Relaxed structures: amorphous Zr48Al29Ta23 oxide

A learned potential made each cell by melting and quenching, and DFT then relaxed it at 0 K.

A cell of the glass, with its volume free (Al10O67Ta8Zr16), relaxed in r2SCAN+rVV10:
101
Lattice="10.7317 0 0 0 10.7317 0 0 0 10.7317" pbc="T T T"
O 0.936 0.386 0.07
O 10.066 7.482 0.073
Al 8.297 2.332 0.297
Zr 5.673 7.954 0.339
O 5.473 10.265 0.548
Ta 0.737 6.369 0.724
Al 9.967 10.711 0.712
O 10.254 4.743 0.838
Zr 1.897 9.467 0.814
O 2.63 5.817 0.895
Zr 6.401 4.651 1.16
O 3.844 8.467 1.163
O 8.264 10.246 1.227
O 9.617 1.612 1.374
O 6.979 2.547 1.53
O 5.298 6.389 1.949
O 0.055 9.682 1.933
O 6.618 8.552 2.093
Al 4.622 10 2.067
O 2.956 10.724 2.083
O 1.619 7.868 2.205
O 7.7 5.626 2.441
O 10.708 6.316 2.607
Zr 3.452 7.035 2.823
Al 7.871 9.668 2.857
Al 9.814 1.613 3.129
Al 6.259 2.078 3.084
O 5.496 3.743 3.106
O 5.39 0.51 3.178
O 8.853 8.207 3.155
O 2.807 5.196 3.251
Al 2.354 1.016 3.366
O 3.081 2.571 3.389
Ta 10.708 8.25 3.374
O 9.204 3.206 3.463
O 4.495 8.765 3.509
Zr 9.39 5.102 3.591
Zr 6.709 7.07 3.562
O 8.752 0.287 3.703
O 0.671 1.203 3.834
Ta 3.879 4.008 4.165
O 4.995 6.145 4.546
O 6.978 9.36 4.533
O 6.974 1.929 4.704
O 0.639 9.455 4.729
O 2.92 0.267 4.894
O 8.034 6.134 4.891
O 2.609 7.451 4.923
O 10.392 7.159 4.995
Zr 4.792 10.097 4.998
O 10.332 4.566 5.436
Zr 7.916 0.21 5.619
O 4.688 3.099 5.802
O 2.906 4.942 5.769
Ta 1.083 0.555 5.934
O 1.58 2.433 6.041
O 9.928 0.488 6.201
Ta 3.962 6.632 6.21
O 4.969 8.354 6.21
Zr 1.107 8.037 6.322
Zr 6.791 3.126 6.376
Ta 1.124 4.261 6.608
Zr 9.27 6.221 6.617
O 5.91 10.702 6.558
O 7.808 4.682 7.044
O 0.734 6.092 7.049
O 1.75 9.87 7.02
O 7.985 1.787 7.113
Al 4.092 3.014 7.498
O 5.098 5.887 7.514
O 10.042 8.053 7.477
O 2.79 7.486 7.552
O 8.114 9.911 7.56
O 7.442 7.289 7.711
Zr 6.272 8.951 7.764
O 10.704 3.785 7.992
O 0.686 1.12 8.115
O 3.503 1.471 8.058
O 5.747 3.384 8.099
O 2.805 4.088 8.114
Zr 9.309 0.851 8.389
Zr 6.66 5.282 8.713
O 9.069 5.861 8.848
Al 3.027 8.383 9.052
Zr 9.022 8.143 9.19
O 4.788 8.232 9.156
Ta 2.154 1.056 9.317
Ta 9.925 4.361 9.704
O 9.665 10.049 9.743
O 2.919 10.063 9.672
O 9.692 2.449 9.761
O 0.994 5.257 9.793
O 7.14 8.979 9.79
O 7.64 1.136 9.854
Zr 2.962 4.431 10.127
O 1.801 7.854 10.216
O 7.872 4.033 10.384
O 4.975 4.559 10.386
O 2.496 2.547 10.467
O 6.792 6.369 10.452
Al 7.074 10.502 10.721

A cell of the glass, with its volume free (Al10O67Ta8Zr16), relaxed in r2SCAN+rVV10:
101
Lattice="10.8387 0 0 0 10.8387 0 0 0 10.8387" pbc="T T T"
O 10.175 0.692 0.451
O 10.515 4.924 0.713
Zr 10.426 7.028 0.807
Zr 5.044 1.68 0.871
O 8.457 3.141 0.9
Al 1.658 2.355 0.987
Zr 6.487 9.67 1.132
Zr 2.734 9.95 1.097
O 4.689 10.421 1.073
O 8.422 6.208 1.244
O 2.832 1.156 1.416
O 5.636 7.705 1.448
O 2.185 3.986 1.509
O 0.837 8.87 1.472
Ta 9.974 10.013 1.538
O 4.622 3.385 1.795
Zr 6.66 5.772 2.02
O 8.215 10.251 2.088
O 0.402 2.447 2.235
O 6.345 1.275 2.336
Ta 0.451 4.538 2.406
O 4.38 5.953 2.646
O 0.755 6.477 2.588
Al 8.43 3.201 2.698
O 9.668 8.193 2.773
O 3.025 8.823 2.895
O 7.052 4.195 3.045
Ta 3.585 4.313 3.008
O 0.167 10.583 3.126
O 6.009 9.55 3.205
O 8.85 1.653 3.462
O 9.807 4.165 3.49
Zr 1.048 8.342 3.51
Al 10.601 1.427 3.564
O 7.077 7.164 3.625
Zr 4.836 7.936 3.598
O 1.767 4.427 3.978
Zr 6.95 0.48 4.056
Ta 8.552 8.031 4.468
O 4.359 3.636 4.567
O 0.745 1.847 4.967
O 5.172 0.479 5.054
O 4.823 6.329 5.089
O 10.525 8.263 5.093
O 7.952 9.666 5.12
O 2.097 7.5 5.178
O 4.619 8.747 5.46
Zr 0.623 3.798 5.724
Al 5.229 4.664 5.655
O 2.355 10.484 5.655
O 7.623 1.44 5.886
O 6.97 4.675 5.941
O 8.488 6.993 6.022
Al 0.968 0.568 6.198
O 10.243 10.713 6.158
O 0.014 5.679 6.264
Ta 4.114 10.427 6.302
O 9.73 3.22 6.501
Ta 0.713 7.316 6.499
Zr 4.103 7.166 6.848
Al 7.241 6.164 6.923
Zr 8.59 0.008 7.073
O 1.973 3.556 7.079
Zr 7.925 3.205 7.169
O 4.656 5.163 7.273
O 3.982 1.229 7.414
O 6.139 7.478 7.38
O 5.688 3.037 7.732
O 2.197 6.843 7.678
O 5.93 10.407 7.689
O 3.638 9.015 7.809
O 1.293 0.93 7.888
O 0.154 8.421 8.062
O 8.253 9.038 8.159
O 7.59 1.451 8.347
O 7.316 5.13 8.394
Al 6.512 8.872 8.367
Zr 2.627 2.4 8.536
Ta 5.612 1.334 8.651
O 9.691 0.436 8.898
Ta 5.258 4.599 9.146
Al 9.529 8.285 9.097
O 8.937 3.325 9.168
Zr 2.108 8.272 9.243
O 4.516 6.433 9.364
Al 0.501 0.588 9.488
O 3.628 3.854 9.588
O 9.327 6.616 9.612
O 4.114 1.192 9.835
O 1.268 2.12 10.128
O 6.07 2.818 10.107
O 6.215 8.631 10.059
O 1.554 10.115 10.104
Zr 8.485 1.666 10.271
Zr 8.419 4.951 10.295
O 1.046 7.075 10.342
O 6.746 0.472 10.537
Al 4.969 7.516 10.637
O 6.33 5.291 10.803
O 3.445 8.408 10.785
O 9.549 8.868 10.808

A cell of the glass, with its volume free (Al10O69Ta8Zr17), relaxed in r2SCAN+rVV10:
104
Lattice="10.8525 0 0 0 10.8525 0 0 0 10.8525" pbc="T T T"
O 4.504 1.717 0.019
O 5.153 4.488 0.034
Zr 10.715 4.035 0.286
O 1.478 2.588 0.535
O 6.777 8.627 0.602
Zr 2.446 9.043 0.686
O 6.647 0.474 0.849
O 3.216 6.977 0.778
O 0.59 9.805 1.066
Ta 6.936 4.859 1.186
O 10.047 1.966 1.326
O 8.889 4.362 1.31
O 3.212 4.086 1.625
O 8.848 9.569 1.598
Al 3.779 5.73 1.881
O 6.673 3.104 1.955
Zr 5.181 1.534 2.15
O 0.572 4.535 2.122
O 10.547 7.244 2.067
O 5.518 5.709 2.216
Al 10.366 8.965 2.17
Al 1.818 3.124 2.273
Zr 6.951 9.706 2.398
O 3.068 1.709 2.625
Zr 8.664 2.413 2.646
O 7.84 6.015 2.705
O 4.975 10.484 2.8
O 2.743 8.933 2.979
Zr 9.912 5.707 3.114
O 7.23 0.862 3.228
O 5.736 8.052 3.196
O 3.29 5.748 3.583
Al 4.38 9.061 3.629
Al 6.409 6.415 3.69
O 0.147 9.62 3.689
O 9.638 1.278 4.016
O 1.271 2.853 3.959
O 9.441 3.827 3.954
O 4.944 2.402 4.085
O 8.094 9.371 4.08
Zr 2.911 1.934 4.697
O 6.094 4.906 4.71
Ta 1.604 9.306 4.727
O 9.795 7.08 4.775
Zr 8.098 0.327 5.143
O 2.04 7.488 5.125
O 2.856 10.749 5.133
Zr 10.481 2.596 5.349
Ta 2.746 5.613 5.3
O 7.035 7.201 5.285
Al 8.51 8.175 5.324
O 7.544 2.49 5.4
O 0.857 5.26 5.388
O 4.521 8.985 5.417
Ta 5.912 3.267 5.496
O 3.255 3.833 5.889
O 6.217 0.17 5.978
O 1.377 1.813 6.273
O 0.581 9.075 6.334
O 9.636 0.892 6.421
O 4.184 1.716 6.437
O 4.205 6.273 6.377
Zr 0.316 7.014 6.421
Zr 5.585 7.589 6.603
O 8.468 9.432 6.586
Ta 4.543 10.618 6.699
O 9.794 3.529 7.029
O 5.521 3.614 7.396
O 9.445 7.013 7.394
Al 3.74 3.127 7.524
O 1.787 6.382 7.746
Al 1.684 0.985 7.774
O 5.145 9.138 7.83
O 2.938 10.6 7.92
O 7.7 4.867 8.051
Zr 9.274 10.642 8.072
O 8.106 1.514 8.335
O 6.739 7.124 8.3
O 0.325 0.368 8.642
O 5.136 0.715 8.587
Ta 8.829 3.325 8.593
O 2.739 2.14 8.745
O 3.699 4.452 8.79
Zr 5.798 5.01 9.019
Ta 8.58 6.523 8.974
O 4.46 6.815 9.247
O 7.235 9.966 9.325
Ta 2.542 6.47 9.491
Al 3.658 0.365 9.607
O 9.684 5.077 9.599
O 10.234 2.614 9.706
Zr 6.62 1.183 9.834
Zr 5.719 8.505 9.766
O 7.168 3.231 9.925
O 9.057 8.036 9.931
O 1.708 8.074 9.898
O 9.339 10.797 10.204
O 1.646 4.992 10.306
Zr 3.28 3.385 10.542
O 7.18 5.958 10.462
O 4.209 9.616 10.463
O 2.225 0.123 10.617
Al 8.33 9.432 10.746
Zr 0.268 0.758 10.782

A cell of the glass, with its volume free (Al10O69Ta8Zr17), relaxed in r2SCAN+rVV10:
104
Lattice="10.8071 0 0 0 10.8071 0 0 0 10.8071" pbc="T T T"
Zr 2.358 9.848 0.056
O 7.977 0.9 0.408
Zr 5.989 5.21 0.351
Ta 9.211 2.5 0.477
O 2.428 3.408 0.617
O 5.394 7.176 0.553
O 3.9 5.39 0.698
O 10.349 0.87 0.905
O 3.983 9.177 1.061
Ta 5.924 8.92 1.213
Ta 1.378 1.821 1.316
Zr 6.197 1.833 1.253
O 10.766 3.258 1.275
O 1.526 8.299 1.304
Ta 9.007 10.123 1.278
O 9.994 6.678 1.457
O 5.198 3.638 1.63
Zr 3.47 7.239 1.734
O 7.859 8.531 1.704
O 8.049 3.11 1.833
O 1.863 5.762 1.882
O 1.952 10.756 1.988
O 5.9 10.732 2.056
O 7.017 5.741 2.225
Ta 3.362 4.177 2.256
Al 8.523 6.732 2.491
O 3.033 2.215 2.58
O 10.317 9.697 2.551
O 8.274 0.242 2.973
O 5.36 7.987 2.955
Al 1.179 9.079 3.004
O 4.3 5.69 3.082
O 0.604 1.713 3.264
O 6.32 2.262 3.38
O 9.321 5.185 3.442
Zr 0.485 5.579 3.387
O 2.803 8.325 3.521
Al 5.945 6.329 3.654
Zr 7.847 3.726 3.761
O 2.106 4.268 3.937
O 0.431 7.582 3.875
O 7.915 7.407 4.049
Zr 6.392 0.411 4.053
Zr 9.914 0.6 4.123
Zr 2.428 0.947 4.114
O 4.217 10.794 4.223
O 9.059 2.381 4.544
O 1.042 10.294 4.52
O 6.539 4.935 4.782
Zr 4.32 8.782 4.767
O 6.258 9.448 5.112
O 5.156 6.951 5.232
O 0.736 5.734 5.545
Al 0.489 7.504 5.646
Zr 7.893 8.431 5.695
O 8.4 10.772 5.665
O 6.044 1.423 5.811
O 2.382 2.015 5.864
Zr 2.129 4.285 6.169
O 4.145 4.38 6.21
O 9.885 8.4 6.178
Ta 5.573 5.552 6.543
O 7.342 6.787 6.694
O 3.92 9.06 6.755
Ta 7.275 0.949 7.053
O 1.326 8.146 7.062
O 8.676 2.353 7.314
O 0.766 3.174 7.472
O 0.463 0.306 7.78
Zr 2.176 1.482 7.822
O 6.848 4.795 7.789
O 2.303 5.551 7.814
O 4.703 6.629 7.853
O 6.403 10.234 7.929
O 4.091 0.917 8.033
Al 4.633 10.071 8.027
Al 9.954 1.426 8.136
O 8.285 8.451 8.121
Zr 2.949 7.605 8.184
Zr 10.405 9.048 8.193
O 6.439 2.209 8.337
O 9.233 4.73 8.278
O 8.815 0.102 8.394
Ta 8.263 6.424 8.404
Al 7.759 3.474 8.471
O 3.074 3.031 8.683
Al 10.771 4.08 8.763
O 10.08 7.061 9.008
Al 4.794 2.392 9.098
Al 7.748 9.731 9.219
O 3.61 9.346 9.251
O 10.164 2.531 9.496
O 5.005 4.159 9.667
O 0.989 8.843 9.651
Zr 2.914 4.768 9.804
O 0.772 4.997 9.984
O 7.388 6.309 9.974
O 2.603 6.898 10.119
O 7.783 3.502 10.26
O 9.249 9.41 10.339
O 1.858 0.981 10.384
O 6.502 9.541 10.38
O 4.965 1.525 10.614
Zr 0.491 6.935 10.756

A cell of the glass, with its volume free (Al10O67Ta8Zr16), relaxed in r2SCAN+rVV10:
101
Lattice="10.6581 0 0 0 10.6581 0 0 0 10.6581" pbc="T T T"
O 9.663 5.587 0.039
Zr 1.839 1.061 0.136
O 8.887 2.571 0.235
O 5.064 3.053 0.161
Zr 2.202 4.977 0.15
O 4.624 9.811 0.152
O 10.519 0.502 0.402
O 2.139 7.021 0.536
O 6.835 0.057 0.666
Zr 8.802 7.231 0.705
O 10.49 8.343 0.968
O 2.966 1.987 1.548
Zr 7.945 3.963 1.505
Al 9.428 1.287 1.556
O 3.318 4.631 1.631
O 7.507 5.954 1.748
O 6.999 8.372 1.759
Al 4.416 3.28 1.851
O 5.23 1.396 2.002
O 2.298 10.18 2.041
Zr 1.482 8.158 2.191
O 7.948 2.046 2.365
O 6.093 3.915 2.429
O 8.956 10.35 2.516
O 10.55 2.035 2.691
Zr 6.938 0.357 2.823
O 9.378 4.587 2.929
Al 7.138 7.1 2.993
O 3.293 7.552 3.031
Zr 3.51 0.705 3.063
O 0.679 6.56 3.139
O 5.164 9.894 3.256
O 8.793 7.538 3.488
O 4.166 3.039 3.792
O 0.596 9.063 3.909
Al 5.937 3.359 4.08
O 5.895 7.077 4.197
Ta 4.329 8.467 4.187
Ta 9.278 9.284 4.195
Ta 10.34 5.434 4.25
O 1.92 1.448 4.39
O 6.384 1.711 4.48
Ta 10.454 2.249 4.548
O 0.909 3.958 4.641
O 3.061 9.861 4.65
O 7.579 10.091 4.668
O 10.211 0.346 4.88
Al 1.344 10.408 4.856
O 8.893 3.025 5.137
O 6.603 4.588 5.161
Zr 2.856 3.204 5.377
O 9.127 5.57 5.68
O 4.067 5.103 5.924
O 4.323 7.833 5.979
O 9.532 8.572 6.002
Ta 5.753 6.169 6.127
O 1.3 6.444 6.116
Zr 6.935 0.845 6.244
Al 8.06 4.221 6.347
O 3.775 1.816 6.38
O 0.367 2.009 6.524
O 1.334 10.069 6.62
O 5.371 10.394 6.606
O 6.795 7.825 6.691
Zr 0.599 8.041 7.062
O 7.38 2.699 7.176
O 2.24 3.809 7.222
O 8.516 10.637 7.177
Al 5.286 8.736 7.343
Al 10.478 0.484 7.545
O 6.806 5.268 7.507
Zr 2.77 5.773 7.516
Zr 3.145 0.403 7.62
O 4.826 6.692 7.91
Zr 8.323 8.714 7.964
O 9.305 4.17 8.124
O 9.704 7.139 8.201
O 3.814 9.282 8.213
Zr 0.655 3.108 8.328
O 2.053 7.507 8.4
O 10.357 9.567 8.488
O 1.418 1.098 8.582
O 9.657 1.713 8.648
O 6.416 9.241 8.727
O 0.977 5.172 8.844
Al 9.934 5.612 8.963
Ta 8.089 2.713 9.079
O 6.607 1.505 9.246
O 3.651 5.153 9.437
O 3.699 1.109 9.501
Zr 5.8 5.678 9.454
O 7.308 7.041 9.87
Zr 3.176 8.33 9.944
O 7.234 4.243 10.028
O 8.582 9.034 10.168
O 1.7 9.635 10.243
O 1.356 3.056 10.306
Al 10.428 9.57 10.293
O 4.995 7.377 10.523
Ta 5.294 1.212 10.604
Ta 6.356 8.877 10.632

A cell of the glass, with its volume free (Al10O69Ta8Zr17), relaxed in r2SCAN+rVV10:
104
Lattice="10.6999 0 0 0 10.6999 0 0 0 10.6999" pbc="T T T"
O 6.457 9.254 0.134
Al 2.533 0.304 0.186
O 2.868 6.245 0.381
O 2.015 2.156 0.557
O 4.207 0.826 0.733
Ta 8.432 1.799 0.731
O 5.374 5.857 0.884
O 10.291 1.866 0.977
O 0.412 4.228 1.144
Al 9.624 7.149 1.104
O 1.341 10.064 1.196
O 0.661 7.348 1.347
O 8.934 5.62 1.53
Zr 5.8 10.484 1.544
Zr 3.879 2.625 1.846
Al 1.075 2.763 2.038
O 7.732 0.401 2.141
O 7.045 7.356 2.054
O 8.114 2.954 2.273
Zr 2.122 5.96 2.277
O 9.488 8.539 2.272
O 5.497 3.743 2.376
O 2.609 4.008 2.409
O 4.719 9.18 2.476
Zr 5.849 5.776 2.839
Ta 0.754 9.131 2.761
O 2.396 8.016 2.868
O 2.232 1.619 2.951
Zr 9.437 4.505 3.007
O 5.077 1.33 3.246
O 3.982 6.296 3.261
Al 8.164 7.937 3.314
O 10.362 0.102 3.514
O 0.057 2.779 3.527
O 0.547 5.566 3.519
Al 8.601 0.135 3.687
Zr 6.513 2.809 3.86
O 7.341 4.677 4.039
O 8.84 6.482 4.093
Ta 4.156 8.197 4.057
O 1.883 10.049 4.131
O 7.874 9.35 4.323
Ta 1.092 1.28 4.475
O 5.96 7.334 4.453
O 0.198 8.208 4.491
O 8.077 1.496 4.693
Al 4.566 0.772 4.915
O 4.941 4.077 4.948
O 4.985 9.782 5.018
Zr 10.666 6.374 5.274
O 2.958 1.252 5.419
O 2.922 7.875 5.431
O 9.489 4.628 5.603
Al 7.906 5.6 5.552
O 5.819 1.896 5.732
O 0.844 2.526 6.035
Zr 1.402 9.038 6.04
Zr 6.772 8.679 6.14
O 0.6 0.167 6.17
O 1.446 5.349 6.299
Al 7.49 1.484 6.393
O 8.248 7.202 6.374
Al 10.173 3.374 6.703
O 6.889 4.651 6.719
Ta 5.063 3.781 6.776
O 0.297 7.516 7.027
O 5.154 8.04 6.954
O 7.117 10.583 6.952
O 8.636 2.592 7.221
Zr 2.106 1.229 7.403
O 2.701 9.914 7.389
O 3.812 2.485 7.546
O 4.339 5.082 7.954
O 9.165 9.723 8.018
Ta 1.456 5.692 8.144
O 6.229 2.757 8.189
O 0.162 4.04 8.205
O 8.804 5.587 8.292
Zr 9.346 7.657 8.387
Zr 4.145 8.802 8.43
O 2.603 7.223 8.542
Ta 7.737 4.147 8.605
O 7.212 8.221 8.562
O 5.273 10.537 8.74
O 0.417 1.389 8.831
Zr 7.317 10.16 9.072
Al 10.235 10.602 9.111
O 2.895 1.018 9.273
Zr 4.799 1.744 9.387
O 2.313 4.475 9.38
O 0.271 6.498 9.422
O 0.379 9.123 9.438
O 6.482 5.133 9.566
O 4.904 7.214 9.6
Ta 4.225 5.35 9.945
O 8.745 3.185 10.029
Zr 0.511 3.185 10.081
O 8.894 0.253 10.21
O 3.154 9.34 10.269
O 8.746 7.587 10.385
Zr 1.695 7.991 10.352
O 6.616 1.321 10.602
O 4.439 3.486 10.585
Zr 6.686 7.205 10.615
